Relaxed structures from a DFT study of these cases:
- BCl3 adsorbed on amorphous HfO2 with 6.7 OH per nm²
- the reaction BCl3 → BCl2* + Cl* on amorphous HfO2 with 6.7 OH per nm²
- the reaction O-H* + BCl3 → O-BCl2* + HCl on amorphous HfO2 with 6.7 OH per nm²

They can include metastable forms and reference structures, such as a clean host or a free molecule. Learned potentials proposed many of the starting structures, and made any amorphous part.

A slab (BCl3H14Hf28O63), relaxed in r2SCAN+rVV10 with the first 49 atoms held:
109
Lattice="11.0452 0 0 -0.3012 10.8186 0 0 0 30" pbc="T T F"
H 3.936 6.808 6
O 4.146 7.474 6.655
H 0.503 1.544 7.021
H 2.618 3.776 7.006
O 1.034 0.885 7.479
O 1.971 3.436 7.627
H 6.892 8.544 7.691
O 1.544 9.102 7.87
O 9.528 8.735 8.066
Hf 3.057 7.979 8.209
H 4.377 10.627 8.22
O 2.018 6.307 8.3
O 4.565 9.685 8.312
O 6.901 8.256 8.61
Hf -0.088 9.996 8.558
O 10.165 4.413 8.75
Hf 2.333 1.742 8.914
O 4.261 1.958 8.916
Hf 1.026 4.792 8.981
H 6.879 6.044 8.958
O 9.872 0.572 9.287
O 6.962 5.309 9.578
O 7.57 2.533 9.751
Hf 8.725 8.243 9.782
O 1.72 0.124 9.932
Hf 5.617 9.168 10.042
O 1.548 3.061 10.13
Hf 8.717 4.309 10.109
O 3.958 7.954 10.117
Hf 5.618 2.347 10.356
O 9.403 6.454 10.39
O 10.53 9.066 10.431
O 5.564 0.263 10.567
Hf 8.797 1.012 10.78
O 7.66 9.826 10.836
O 0.983 5.385 10.872
O 5.046 4.194 10.951
O 6.887 7.56 10.973
O 9.74 2.813 11.216
Hf 6.206 5.764 11.69
O 1.466 8.172 11.661
Hf 0.732 10.249 11.7
Hf -0.152 6.857 11.828
Hf 0.517 3.438 11.92
O 7.726 4.499 11.956
O 4.279 2.08 12.061
O 6.846 1.814 12.203
Hf 3.387 7.977 12.179
O 5.192 9.052 12.168
O 9.97 0.165 12.242
O 0.985 1.482 12.337
O 4.171 6.117 12.328
O 10.293 5.04 12.588
O 2.796 10.183 12.557
Hf 5.181 0.306 12.655
Hf 4.019 3.998 12.765
O 9.395 8.1 12.823
Hf 7.381 8.705 12.767
O 2.079 3.893 13.163
O 6.763 6.866 13.451
O 6.709 10.452 13.544
Hf 7.466 3.118 13.597
O 5.773 4.28 13.585
O 0.446 9.896 13.725
O 0.398 6.858 13.912
Hf 10.776 1.059 13.974
O 8.846 1.729 14.239
O -0.082 3.153 14.217
O 3.013 8.109 14.244
O 4.445 0.107 14.547
Hf 10.248 5.141 14.572
O 8.278 4.724 14.78
H 5.738 4.955 14.83
Hf 10.155 8.594 14.771
Hf 2.242 10.086 14.758
O 7.882 8.699 14.927
O 6.486 1.862 14.982
O 3.203 5.224 15.007
O 1.556 1.23 15.056
Hf 7.912 0.194 15.222
O 3.889 2.881 15.226
Hf 1.853 3.317 15.154
Hf 7.474 6.624 15.323
O 9.606 10.501 15.326
Hf 1.923 6.808 15.373
O 9.489 6.814 15.623
O 0.757 5.04 15.818
O 5.833 5.403 15.758
O 0.981 8.618 15.859
Hf 4.89 1.354 16.07
O 3.066 10.739 16.695
Hf 4.189 4.709 16.763
O 6.518 0.035 16.854
O 2.386 3.592 17.228
O 2.976 6.473 17.171
O 6.832 7.175 17.284
Cl 8.54 1.688 17.545
O 5.07 2.901 17.517
H 2.475 10.807 17.451
H 1.695 4.125 17.64
H 6.128 6.626 17.796
H 7.111 7.979 17.772
B 7.251 0.276 18.019
H 3.148 6.959 17.98
H 5.54 2.739 18.345
O 5.097 5.641 18.387
Cl 8.053 9.637 18.522
H 5.6 5.123 19.02
Cl 6.249 0.81 19.481

A slab (BCl3H14Hf28O63), relaxed in r2SCAN+rVV10 with the first 49 atoms held:
109
Lattice="11.0452 0 0 -0.3012 10.8186 0 0 0 30" pbc="T T F"
H 3.936 6.808 6
O 4.146 7.474 6.655
H 0.503 1.544 7.021
H 2.618 3.776 7.006
O 1.034 0.885 7.479
O 1.971 3.436 7.627
H 6.892 8.544 7.691
O 1.544 9.102 7.87
O 9.528 8.735 8.066
Hf 3.057 7.979 8.209
H 4.377 10.627 8.22
O 2.018 6.307 8.3
O 4.565 9.685 8.312
O 6.901 8.256 8.61
Hf -0.088 9.996 8.558
O 10.165 4.413 8.75
Hf 2.333 1.742 8.914
O 4.261 1.958 8.916
Hf 1.026 4.792 8.981
H 6.879 6.044 8.958
O 9.872 0.572 9.287
O 6.962 5.309 9.578
O 7.57 2.533 9.751
Hf 8.725 8.243 9.782
O 1.72 0.124 9.932
Hf 5.617 9.168 10.042
O 1.548 3.061 10.13
Hf 8.717 4.309 10.109
O 3.958 7.954 10.117
Hf 5.618 2.347 10.356
O 9.403 6.454 10.39
O 10.53 9.066 10.431
O 5.564 0.263 10.567
Hf 8.797 1.012 10.78
O 7.66 9.826 10.836
O 0.983 5.385 10.872
O 5.046 4.194 10.951
O 6.887 7.56 10.973
O 9.74 2.813 11.216
Hf 6.206 5.764 11.69
O 1.466 8.172 11.661
Hf 0.732 10.249 11.7
Hf -0.152 6.857 11.828
Hf 0.517 3.438 11.92
O 7.726 4.499 11.956
O 4.279 2.08 12.061
O 6.846 1.814 12.203
Hf 3.387 7.977 12.179
O 5.192 9.052 12.168
O 9.953 0.177 12.256
O 0.984 1.48 12.337
O 4.174 6.118 12.335
O 2.792 10.182 12.549
Hf 5.171 0.304 12.646
O 10.287 5.042 12.58
Hf 4.027 3.989 12.779
O 9.404 8.107 12.83
Hf 7.387 8.688 12.758
O 2.08 3.914 13.159
O 6.778 6.857 13.451
O 6.706 10.449 13.522
Hf 7.472 3.118 13.6
O 5.786 4.287 13.591
O 0.442 9.904 13.729
O 0.41 6.857 13.907
Hf 10.766 1.066 13.977
O -0.082 3.154 14.194
O 3.01 8.123 14.249
O 8.84 1.734 14.319
O 4.43 0.134 14.53
Hf 10.252 5.142 14.562
O 8.284 4.72 14.795
H 5.739 4.993 14.82
Hf 10.161 8.611 14.798
Hf 2.245 10.094 14.753
O 7.865 8.703 14.907
O 6.498 1.872 14.991
O 3.203 5.26 15.017
O 1.544 1.238 15.067
Hf 1.855 3.32 15.14
Hf 7.883 0.133 15.202
O 3.885 2.901 15.153
Hf 7.5 6.629 15.342
O 9.598 10.518 15.333
Hf 1.911 6.816 15.371
O 9.507 6.814 15.589
O 5.826 5.446 15.749
O 0.758 5.03 15.81
O 0.984 8.635 15.862
Hf 4.885 1.39 16.05
O 3.086 10.747 16.693
O 6.51 0.126 16.775
Hf 4.186 4.759 16.761
O 2.417 3.589 17.21
O 2.927 6.482 17.208
O 7.067 7.031 17.391
O 5.079 2.922 17.494
H 6.133 10.259 17.47
H 2.498 10.796 17.452
H 1.724 4.1 17.645
H 6.333 6.39 17.769
H 3.113 7.093 17.926
Cl 8.742 9.135 17.919
H 5.669 3.051 18.241
O 5.242 5.543 18.334
B 7.474 7.89 18.485
Cl 5.901 8.848 19.047
H 5.001 6.006 19.14
Cl 8.101 6.909 19.899

A slab (BCl3H14Hf28O63), relaxed in r2SCAN+rVV10 with the first 49 atoms held:
109
Lattice="11.0452 0 0 -0.3012 10.8186 0 0 0 30" pbc="T T F"
H 3.936 6.808 6
O 4.146 7.474 6.655
H 0.503 1.544 7.021
H 2.618 3.776 7.006
O 1.034 0.885 7.479
O 1.971 3.436 7.627
H 6.892 8.544 7.691
O 1.544 9.102 7.87
O 9.528 8.735 8.066
Hf 3.057 7.979 8.209
H 4.377 10.627 8.22
O 2.018 6.307 8.3
O 4.565 9.685 8.312
O 6.901 8.256 8.61
Hf -0.088 9.996 8.558
O 10.165 4.413 8.75
Hf 2.333 1.742 8.914
O 4.261 1.958 8.916
Hf 1.026 4.792 8.981
H 6.879 6.044 8.958
O 9.872 0.572 9.287
O 6.962 5.309 9.578
O 7.57 2.533 9.751
Hf 8.725 8.243 9.782
O 1.72 0.124 9.932
Hf 5.617 9.168 10.042
O 1.548 3.061 10.13
Hf 8.717 4.309 10.109
O 3.958 7.954 10.117
Hf 5.618 2.347 10.356
O 9.403 6.454 10.39
O 10.53 9.066 10.431
O 5.564 0.263 10.567
Hf 8.797 1.012 10.78
O 7.66 9.826 10.836
O 0.983 5.385 10.872
O 5.046 4.194 10.951
O 6.887 7.56 10.973
O 9.74 2.813 11.216
Hf 6.206 5.764 11.69
O 1.466 8.172 11.661
Hf 0.732 10.249 11.7
Hf -0.152 6.857 11.828
Hf 0.517 3.438 11.92
O 7.726 4.499 11.956
O 4.279 2.08 12.061
O 6.846 1.814 12.203
Hf 3.387 7.977 12.179
O 5.192 9.052 12.168
O 9.952 0.178 12.257
O 0.984 1.481 12.337
O 4.175 6.118 12.336
O 2.79 10.183 12.549
Hf 5.173 0.304 12.646
O 10.287 5.042 12.581
Hf 4.028 3.986 12.783
O 9.404 8.108 12.829
Hf 7.388 8.688 12.758
O 2.079 3.92 13.158
O 6.779 6.857 13.451
O 6.708 10.449 13.52
Hf 7.473 3.119 13.598
O 5.789 4.29 13.592
O 0.441 9.904 13.728
O 0.409 6.859 13.908
Hf 10.766 1.066 13.977
O -0.081 3.155 14.193
O 3.009 8.123 14.249
O 8.84 1.736 14.32
O 4.432 0.129 14.529
Hf 10.253 5.144 14.563
O 8.285 4.721 14.795
H 5.741 4.991 14.821
Hf 10.16 8.611 14.797
Hf 2.244 10.096 14.753
O 7.866 8.703 14.907
O 6.496 1.873 14.985
O 3.204 5.262 15.022
O 1.544 1.238 15.066
O 3.885 2.9 15.133
Hf 1.855 3.322 15.137
Hf 7.882 0.134 15.201
Hf 7.501 6.629 15.341
O 9.597 10.519 15.334
Hf 1.911 6.819 15.372
O 9.509 6.815 15.592
O 0.759 5.03 15.811
O 5.828 5.445 15.751
O 0.984 8.637 15.862
Hf 4.883 1.395 16.042
O 3.086 10.753 16.692
O 6.507 0.131 16.771
Hf 4.187 4.766 16.764
O 2.424 3.582 17.205
O 2.926 6.487 17.21
O 7.068 7.03 17.392
O 5.08 2.926 17.486
H 6.126 10.263 17.466
H 2.497 10.81 17.45
H 1.73 4.082 17.651
H 6.336 6.389 17.768
H 3.108 7.096 17.93
Cl 8.73 9.142 17.923
H 5.67 3.049 18.235
O 5.236 5.544 18.34
B 7.462 7.896 18.486
Cl 5.881 8.85 19.032
H 4.999 6.017 19.141
Cl 8.08 6.924 19.91

A slab (BCl3H14Hf28O63), relaxed in r2SCAN+rVV10 with the first 49 atoms held:
109
Lattice="11.0452 0 0 -0.3012 10.8186 0 0 0 30" pbc="T T F"
H 3.936 6.808 6
O 4.146 7.474 6.655
H 0.503 1.544 7.021
H 2.618 3.776 7.006
O 1.034 0.885 7.479
O 1.971 3.436 7.627
H 6.892 8.544 7.691
O 1.544 9.102 7.87
O 9.528 8.735 8.066
Hf 3.057 7.979 8.209
H 4.377 10.627 8.22
O 2.018 6.307 8.3
O 4.565 9.685 8.312
O 6.901 8.256 8.61
Hf -0.088 9.996 8.558
O 10.165 4.413 8.75
Hf 2.333 1.742 8.914
O 4.261 1.958 8.916
Hf 1.026 4.792 8.981
H 6.879 6.044 8.958
O 9.872 0.572 9.287
O 6.962 5.309 9.578
O 7.57 2.533 9.751
Hf 8.725 8.243 9.782
O 1.72 0.124 9.932
Hf 5.617 9.168 10.042
O 1.548 3.061 10.13
Hf 8.717 4.309 10.109
O 3.958 7.954 10.117
Hf 5.618 2.347 10.356
O 9.403 6.454 10.39
O 10.53 9.066 10.431
O 5.564 0.263 10.567
Hf 8.797 1.012 10.78
O 7.66 9.826 10.836
O 0.983 5.385 10.872
O 5.046 4.194 10.951
O 6.887 7.56 10.973
O 9.74 2.813 11.216
Hf 6.206 5.764 11.69
O 1.466 8.172 11.661
Hf 0.732 10.249 11.7
Hf -0.152 6.857 11.828
Hf 0.517 3.438 11.92
O 7.726 4.499 11.956
O 4.279 2.08 12.061
O 6.846 1.814 12.203
Hf 3.387 7.977 12.179
O 5.192 9.052 12.168
O 9.967 0.183 12.26
O 1.001 1.496 12.359
O 4.181 6.135 12.356
Hf 5.153 0.305 12.645
O 10.283 5.046 12.6
O 2.785 10.191 12.568
Hf 7.382 8.694 12.75
Hf 4.037 3.945 12.812
O 9.41 8.113 12.813
O 2.062 4.067 13.148
O 6.783 6.879 13.454
O 6.705 10.464 13.49
Hf 7.452 3.161 13.589
O 5.797 4.351 13.611
O 0.441 9.917 13.734
O 0.406 6.863 13.92
Hf 10.764 1.068 13.995
O -0.057 3.155 14.191
O 8.836 1.763 14.307
O 3.006 8.106 14.254
O 4.471 0.079 14.551
Hf 10.27 5.15 14.586
O 3.837 2.757 14.674
O 8.298 4.732 14.835
Hf 10.155 8.623 14.756
Hf 2.254 10.094 14.763
O 7.895 8.737 14.889
O 6.486 1.908 14.994
H 5.65 5.107 14.958
O 1.527 1.224 15.091
Hf 1.884 3.32 15.078
Hf 7.846 0.181 15.157
O 3.243 5.2 15.237
Hf 7.508 6.66 15.351
Hf 1.916 6.826 15.391
O 9.572 10.527 15.381
O 9.529 6.846 15.619
O 0.793 5.002 15.825
Hf 4.77 1.536 15.949
O 5.786 5.57 15.851
O 0.981 8.638 15.86
O 6.458 0.14 16.732
O 3.095 10.812 16.693
O 2.799 3.229 17.032
Hf 4.165 4.97 17.01
O 2.915 6.701 17.226
H 5.936 10.168 17.236
O 5.326 3.163 17.258
H 6.274 3.316 17.336
O 7.153 7.309 17.293
H 2.793 0.059 17.439
H 7.852 7.69 17.829
H 2.351 3.079 17.871
H 6.203 6.653 18.003
H 2.949 7.253 18.025
O 5.404 6.034 18.373
Cl 3.466 4.762 19.618
B 4.894 6.181 19.683
Cl 4.019 7.81 19.932
Cl 6.053 5.819 21.017

A slab (BCl3H14Hf28O63), relaxed in r2SCAN+rVV10 with the first 49 atoms held:
109
Lattice="11.0452 0 0 -0.3012 10.8186 0 0 0 30" pbc="T T F"
H 3.936 6.808 6
O 4.146 7.474 6.655
H 0.503 1.544 7.021
H 2.618 3.776 7.006
O 1.034 0.885 7.479
O 1.971 3.436 7.627
H 6.892 8.544 7.691
O 1.544 9.102 7.87
O 9.528 8.735 8.066
Hf 3.057 7.979 8.209
H 4.377 10.627 8.22
O 2.018 6.307 8.3
O 4.565 9.685 8.312
O 6.901 8.256 8.61
Hf -0.088 9.996 8.558
O 10.165 4.413 8.75
Hf 2.333 1.742 8.914
O 4.261 1.958 8.916
Hf 1.026 4.792 8.981
H 6.879 6.044 8.958
O 9.872 0.572 9.287
O 6.962 5.309 9.578
O 7.57 2.533 9.751
Hf 8.725 8.243 9.782
O 1.72 0.124 9.932
Hf 5.617 9.168 10.042
O 1.548 3.061 10.13
Hf 8.717 4.309 10.109
O 3.958 7.954 10.117
Hf 5.618 2.347 10.356
O 9.403 6.454 10.39
O 10.53 9.066 10.431
O 5.564 0.263 10.567
Hf 8.797 1.012 10.78
O 7.66 9.826 10.836
O 0.983 5.385 10.872
O 5.046 4.194 10.951
O 6.887 7.56 10.973
O 9.74 2.813 11.216
Hf 6.206 5.764 11.69
O 1.466 8.172 11.661
Hf 0.732 10.249 11.7
Hf -0.152 6.857 11.828
Hf 0.517 3.438 11.92
O 7.726 4.499 11.956
O 4.279 2.08 12.061
O 6.846 1.814 12.203
Hf 3.387 7.977 12.179
O 5.192 9.052 12.168
O 9.957 0.182 12.27
O 0.976 1.505 12.352
O 4.152 6.13 12.358
Hf 5.16 0.307 12.646
O 10.269 5.04 12.611
O 2.782 10.196 12.558
Hf 7.386 8.704 12.75
Hf 4.019 3.932 12.8
O 9.433 8.09 12.816
O 2.044 4.028 13.185
O 6.749 6.916 13.466
O 6.697 10.473 13.492
Hf 7.431 3.156 13.602
O 5.781 4.361 13.58
O 0.435 9.912 13.727
Hf 10.757 1.069 13.998
O 0.45 6.794 13.958
O 8.842 1.772 14.283
O -0.039 3.184 14.295
O 3.059 8.138 14.253
O 4.469 0.131 14.538
Hf 10.192 5.133 14.585
O 3.864 2.767 14.651
O 8.274 4.724 14.828
Hf 10.15 8.628 14.768
O 7.936 8.787 14.845
Hf 2.265 10.144 14.751
H 5.666 5.034 14.918
O 1.599 1.2 15.002
O 6.495 1.929 15.022
Hf 1.929 3.252 15.126
Hf 7.851 0.191 15.16
O 3.079 5.152 15.328
Hf 7.433 6.764 15.405
Hf 1.988 6.931 15.378
O 9.592 10.548 15.383
O 9.489 6.847 15.606
O 5.76 5.508 15.815
O 0.985 8.661 15.86
Hf 4.764 1.54 15.999
O 0.673 5.068 16.068
O 6.445 0.111 16.702
O 3.111 10.77 16.662
O 2.984 2.996 17.015
H 0.466 4.924 17.002
Hf 4.227 4.944 17.036
O 3.101 6.838 17.14
O 6.828 7.647 17.054
H 5.985 10.074 17.127
H 6.374 3.341 17.228
O 5.428 3.168 17.281
H 2.865 0.064 17.45
Cl 0.407 2.499 17.71
H 6.286 7.164 17.705
H 3.248 7.423 17.887
B 2.227 2.818 18.194
O 5.176 5.909 18.514
Cl 2.319 4.505 19.105
Cl 2.819 1.499 19.325
H 5.477 5.51 19.332

A slab (BCl3H14Hf28O63), relaxed in r2SCAN+rVV10 with the first 49 atoms held:
109
Lattice="11.0452 0 0 -0.3012 10.8186 0 0 0 30" pbc="T T F"
H 3.936 6.808 6
O 4.146 7.474 6.655
H 0.503 1.544 7.021
H 2.618 3.776 7.006
O 1.034 0.885 7.479
O 1.971 3.436 7.627
H 6.892 8.544 7.691
O 1.544 9.102 7.87
O 9.528 8.735 8.066
Hf 3.057 7.979 8.209
H 4.377 10.627 8.22
O 2.018 6.307 8.3
O 4.565 9.685 8.312
O 6.901 8.256 8.61
Hf -0.088 9.996 8.558
O 10.165 4.413 8.75
Hf 2.333 1.742 8.914
O 4.261 1.958 8.916
Hf 1.026 4.792 8.981
H 6.879 6.044 8.958
O 9.872 0.572 9.287
O 6.962 5.309 9.578
O 7.57 2.533 9.751
Hf 8.725 8.243 9.782
O 1.72 0.124 9.932
Hf 5.617 9.168 10.042
O 1.548 3.061 10.13
Hf 8.717 4.309 10.109
O 3.958 7.954 10.117
Hf 5.618 2.347 10.356
O 9.403 6.454 10.39
O 10.53 9.066 10.431
O 5.564 0.263 10.567
Hf 8.797 1.012 10.78
O 7.66 9.826 10.836
O 0.983 5.385 10.872
O 5.046 4.194 10.951
O 6.887 7.56 10.973
O 9.74 2.813 11.216
Hf 6.206 5.764 11.69
O 1.466 8.172 11.661
Hf 0.732 10.249 11.7
Hf -0.152 6.857 11.828
Hf 0.517 3.438 11.92
O 7.726 4.499 11.956
O 4.279 2.08 12.061
O 6.846 1.814 12.203
Hf 3.387 7.977 12.179
O 5.192 9.052 12.168
O 9.948 0.174 12.259
O 0.978 1.476 12.333
O 4.172 6.117 12.327
Hf 5.17 0.304 12.646
O 10.291 5.039 12.583
O 2.793 10.18 12.551
Hf 4.021 4.001 12.764
O 9.404 8.103 12.829
Hf 7.39 8.692 12.756
O 2.083 3.878 13.16
O 6.772 6.859 13.45
O 6.703 10.449 13.52
Hf 7.468 3.114 13.605
O 5.775 4.27 13.589
O 0.443 9.9 13.729
O 0.408 6.855 13.911
Hf 10.771 1.064 13.979
O -0.081 3.152 14.207
O 3.017 8.116 14.246
O 8.842 1.732 14.314
O 4.428 0.143 14.532
Hf 10.249 5.142 14.566
O 8.278 4.718 14.792
H 5.73 4.99 14.812
Hf 10.165 8.603 14.803
Hf 2.244 10.09 14.755
O 7.87 8.708 14.901
O 6.5 1.865 15.002
O 3.2 5.224 14.993
O 1.556 1.232 15.063
Hf 7.892 0.13 15.196
Hf 1.855 3.323 15.155
O 3.893 2.898 15.254
Hf 7.486 6.634 15.339
O 9.604 10.516 15.337
Hf 1.929 6.806 15.374
O 9.494 6.807 15.592
O 5.822 5.436 15.74
O 0.757 5.034 15.813
O 0.989 8.625 15.859
Hf 4.901 1.358 16.074
O 3.102 10.713 16.697
O 6.549 0.117 16.794
Hf 4.196 4.704 16.755
O 2.397 3.595 17.232
O 2.977 6.466 17.167
O 6.943 7.139 17.342
O 5.095 2.884 17.549
H 6.198 10.268 17.511
H 2.539 10.718 17.477
H 1.719 4.125 17.667
H 6.186 6.53 17.721
Cl 8.832 9.038 17.932
H 3.209 6.973 17.95
H 5.742 2.935 18.256
O 5.148 5.624 18.327
B 7.46 7.895 18.469
H 5.581 5.325 19.13
Cl 6.039 8.958 19.154
Cl 8.038 6.738 19.788

A slab (H14Hf28O63), relaxed in r2SCAN+rVV10 with the first 49 atoms held:
105
Lattice="11.0452 0 0 -0.3012 10.8186 0 0 0 30" pbc="T T F"
H 3.936 6.808 6
O 4.147 7.473 6.655
H 0.503 1.544 7.021
H 2.618 3.776 7.005
O 1.034 0.885 7.479
O 1.971 3.436 7.627
H 6.892 8.544 7.691
O 1.544 9.102 7.87
O 9.528 8.735 8.066
Hf 3.057 7.979 8.209
H 4.377 10.627 8.22
O 2.018 6.307 8.3
O 4.565 9.685 8.312
O 6.901 8.257 8.61
Hf -0.088 9.996 8.559
O 10.165 4.413 8.75
Hf 2.333 1.742 8.914
O 4.261 1.958 8.916
Hf 1.026 4.792 8.981
H 6.879 6.044 8.958
O 9.872 0.572 9.287
O 6.962 5.309 9.578
O 7.571 2.533 9.751
Hf 8.725 8.243 9.782
O 1.72 0.124 9.932
Hf 5.617 9.168 10.042
O 1.548 3.061 10.13
Hf 8.717 4.309 10.109
O 3.958 7.954 10.117
Hf 5.618 2.347 10.356
O 9.403 6.454 10.389
O 10.53 9.066 10.431
O 5.564 0.263 10.567
Hf 8.797 1.012 10.78
O 7.66 9.826 10.836
O 0.983 5.385 10.872
O 5.046 4.194 10.951
O 6.887 7.56 10.973
O 9.74 2.813 11.216
Hf 6.206 5.764 11.69
O 1.466 8.172 11.661
Hf 0.733 10.249 11.7
Hf -0.152 6.857 11.828
Hf 0.517 3.438 11.92
O 7.726 4.499 11.956
O 4.279 2.079 12.061
O 6.846 1.814 12.203
Hf 3.387 7.977 12.179
O 5.192 9.052 12.168
O 9.918 0.171 12.285
O 0.956 1.468 12.341
O 4.172 6.118 12.327
O 10.296 5.037 12.586
O 2.785 10.18 12.55
Hf 5.165 0.312 12.659
Hf 7.388 8.716 12.746
Hf 4.029 4.003 12.769
O 9.401 8.096 12.82
O 2.093 3.855 13.167
O 6.77 6.869 13.444
O 6.684 10.446 13.512
Hf 7.477 3.104 13.602
O 5.785 4.289 13.586
O 0.433 9.899 13.731
O 0.403 6.851 13.912
Hf 10.754 1.057 14.003
O -0.069 3.153 14.216
O 3.02 8.113 14.243
O 8.854 1.756 14.353
O 4.411 0.142 14.539
Hf 10.262 5.136 14.571
O 8.29 4.73 14.776
H 5.795 4.91 14.838
Hf 10.157 8.602 14.776
Hf 2.243 10.095 14.759
O 6.467 1.894 14.936
O 7.882 8.706 14.898
O 3.232 5.211 14.988
O 1.547 1.216 15.078
Hf 7.851 0.141 15.21
Hf 1.889 3.292 15.171
O 3.904 2.871 15.344
Hf 7.466 6.632 15.292
Hf 1.936 6.801 15.363
O 9.599 10.492 15.402
O 9.48 6.819 15.628
O 0.776 5.037 15.816
O 5.888 5.362 15.776
O 0.982 8.601 15.863
Hf 5.013 1.239 16.14
O 6.561 0.027 16.707
Hf 4.21 4.657 16.731
O 3.082 10.673 16.709
O 6.632 7.463 17.145
O 2.989 6.445 17.151
H 6.432 8.409 17.238
O 2.376 3.623 17.264
H 2.469 10.74 17.445
O 5.121 2.846 17.58
H 1.704 4.216 17.618
H 5.979 6.871 17.667
H 3.179 6.914 17.965
H 5.746 2.862 18.307
O 5.115 5.691 18.333
H 5.715 5.255 18.941

A slab (BCl2H13Hf28O63), relaxed in r2SCAN+rVV10 with the first 49 atoms held:
107
Lattice="11.0452 0 0 -0.3012 10.8186 0 0 0 30" pbc="T T F"
H 3.936 6.808 6
O 4.147 7.473 6.655
H 0.503 1.544 7.021
H 2.618 3.776 7.005
O 1.034 0.885 7.479
O 1.971 3.436 7.627
H 6.892 8.544 7.691
O 1.544 9.102 7.87
O 9.528 8.735 8.066
Hf 3.057 7.979 8.209
H 4.377 10.627 8.22
O 2.018 6.307 8.3
O 4.565 9.685 8.312
O 6.901 8.257 8.61
Hf -0.088 9.996 8.559
O 10.165 4.413 8.75
Hf 2.333 1.742 8.914
O 4.261 1.958 8.916
Hf 1.026 4.792 8.981
H 6.879 6.044 8.958
O 9.872 0.572 9.287
O 6.962 5.309 9.578
O 7.571 2.533 9.751
Hf 8.725 8.243 9.782
O 1.72 0.124 9.932
Hf 5.617 9.168 10.042
O 1.548 3.061 10.13
Hf 8.717 4.309 10.109
O 3.958 7.954 10.117
Hf 5.618 2.347 10.356
O 9.403 6.454 10.389
O 10.53 9.066 10.431
O 5.564 0.263 10.567
Hf 8.797 1.012 10.78
O 7.66 9.826 10.836
O 0.983 5.385 10.872
O 5.046 4.194 10.951
O 6.887 7.56 10.973
O 9.74 2.813 11.216
Hf 6.206 5.764 11.69
O 1.466 8.172 11.661
Hf 0.733 10.249 11.7
Hf -0.152 6.857 11.828
Hf 0.517 3.438 11.92
O 7.726 4.499 11.956
O 4.279 2.079 12.061
O 6.846 1.814 12.203
Hf 3.387 7.977 12.179
O 5.192 9.052 12.168
O 9.965 0.18 12.256
O 0.996 1.489 12.347
O 4.181 6.123 12.346
Hf 5.162 0.299 12.639
O 10.283 5.042 12.585
O 2.787 10.19 12.553
Hf 4.038 3.968 12.811
O 9.407 8.11 12.817
Hf 7.39 8.692 12.752
O 2.074 3.987 13.152
O 6.773 6.872 13.46
O 6.715 10.461 13.486
Hf 7.476 3.139 13.585
O 5.801 4.308 13.608
O 0.441 9.91 13.73
O 0.402 6.862 13.91
Hf 10.779 1.069 13.986
O -0.064 3.158 14.196
O 3.005 8.12 14.244
O 8.852 1.746 14.294
O 4.47 0.056 14.539
Hf 10.252 5.148 14.569
O 8.291 4.714 14.814
Hf 10.154 8.614 14.779
Hf 2.245 10.087 14.76
O 3.867 2.823 14.945
H 5.719 4.974 14.929
O 7.892 8.736 14.892
O 6.513 1.876 14.985
O 1.545 1.234 15.08
Hf 1.871 3.333 15.118
O 3.222 5.256 15.099
Hf 7.884 0.154 15.156
Hf 7.481 6.627 15.347
Hf 1.916 6.811 15.365
O 9.595 10.528 15.365
O 9.499 6.824 15.592
O 0.756 5.029 15.82
O 5.835 5.426 15.842
O 0.982 8.641 15.86
Hf 4.859 1.428 15.975
O 3.091 10.785 16.699
O 6.522 0.119 16.761
Hf 4.183 4.842 16.911
O 2.457 3.543 17.186
O 2.895 6.572 17.217
O 7.063 7.353 17.228
H 2.765 0.116 17.412
O 5.059 2.928 17.445
H 6.047 10.227 17.389
H 1.737 4.01 17.627
H 2.893 7.078 18.031
H 5.637 3.012 18.208
B 7.419 8.18 18.156
Cl 9.032 8.931 18.276
O 4.912 5.42 18.631
H 5.2 6.262 18.988
Cl 6.223 8.718 19.4
